Relaxed crystal structures

KZn13 (Fm-3c), relaxed in r2SCAN:
{"group": "Fm-3c", "cell": {"a": 12.147}, "sites": [["K", "8a", 0.25, 0.25, 0.25], ["Zn", "8b", 0, 0, 0], ["Zn", "96i", 0, 0.1187, 0.18]]}

KCuZn12 (Fm-3c), relaxed in r2SCAN:
{"group": "Fm-3c", "cell": {"a": 12.092}, "sites": [["K", "8a", 0.25, 0.25, 0.25], ["Cu", "8b", 0, 0, 0], ["Zn", "96i", 0, 0.1176, 0.1787]]}

BaCuZn12 (Fm-3c), relaxed in r2SCAN:
{"group": "Fm-3c", "cell": {"a": 12.135}, "sites": [["Ba", "8a", 0.25, 0.25, 0.25], ["Cu", "8b", 0, 0, 0], ["Zn", "96i", 0, 0.1179, 0.1775]]}

KZn12Al (Fm-3c), relaxed in r2SCAN:
{"group": "Fm-3c", "cell": {"a": 12.191}, "sites": [["K", "8a", 0.25, 0.25, 0.25], ["Al", "8b", 0, 0, 0], ["Zn", "96i", 0, 0.1204, 0.1797]]}

BaMgZn12 (Fm-3c), relaxed in r2SCAN:
{"group": "Fm-3c", "cell": {"a": 12.303}, "sites": [["Ba", "8a", 0.25, 0.25, 0.25], ["Mg", "8b", 0, 0, 0], ["Zn", "96i", 0, 0.1212, 0.1807]]}

KBeZn12 (Fm-3c), relaxed in MS2:
{"group": "Fm-3c", "cell": {"a": 11.9}, "sites": [["K", "8a", 0.25, 0.25, 0.25], ["Be", "8b", 0, 0, 0], ["Zn", "96i", 0, 0.1169, 0.1769]]}

LiCaZn12 (Fm-3c), relaxed in LDA:
{"group": "Fm-3c", "cell": {"a": 11.72}, "sites": [["Ca", "8a", 0.25, 0.25, 0.25], ["Li", "8b", 0, 0, 0], ["Zn", "96i", 0, 0.1192, 0.1787]]}

LaZn12Al (Fm-3c), relaxed in LDA:
{"group": "Fm-3c", "cell": {"a": 11.882}, "sites": [["La", "8a", 0.25, 0.25, 0.25], ["Al", "8b", 0, 0, 0], ["Zn", "96i", 0, 0.1219, 0.1792]]}

NaZn13 (Fm-3c), relaxed in r2SCAN:
{"group": "Fm-3c", "cell": {"a": 12.065}, "sites": [["Na", "8a", 0.25, 0.25, 0.25], ["Zn", "8b", 0, 0, 0], ["Zn", "96i", 0, 0.1191, 0.1805]]}

LaCuZn12 (Fm-3c), relaxed in r2SCAN:
{"group": "Fm-3c", "cell": {"a": 11.98}, "sites": [["La", "8a", 0.25, 0.25, 0.25], ["Cu", "8b", 0, 0, 0], ["Zn", "96i", 0, 0.1195, 0.1777]]}

YCuZn12 (Fm-3c), relaxed in LDA:
{"group": "Fm-3c", "cell": {"a": 11.665}, "sites": [["Y", "8a", 0.25, 0.25, 0.25], ["Cu", "8b", 0, 0, 0], ["Zn", "96i", 0, 0.1202, 0.1786]]}

RbZn13 (Fm-3c), relaxed in r2SCAN:
{"group": "Fm-3c", "cell": {"a": 12.212}, "sites": [["Rb", "8a", 0.25, 0.25, 0.25], ["Zn", "8b", 0, 0, 0], ["Zn", "96i", 0, 0.1183, 0.1797]]}

ThNiZn12 (Fm-3c), relaxed in LDA:
{"group": "Fm-3c", "cell": {"a": 11.675}, "sites": [["Th", "8a", 0.25, 0.25, 0.25], ["Ni", "8b", 0, 0, 0], ["Zn", "96i", 0, 0.1203, 0.1766]]}

LiLaZn12 (Fm-3c), relaxed in r2SCAN:
{"group": "Fm-3c", "cell": {"a": 11.977}, "sites": [["La", "8a", 0.25, 0.25, 0.25], ["Li", "8b", 0, 0, 0], ["Zn", "96i", 0, 0.1197, 0.1781]]}
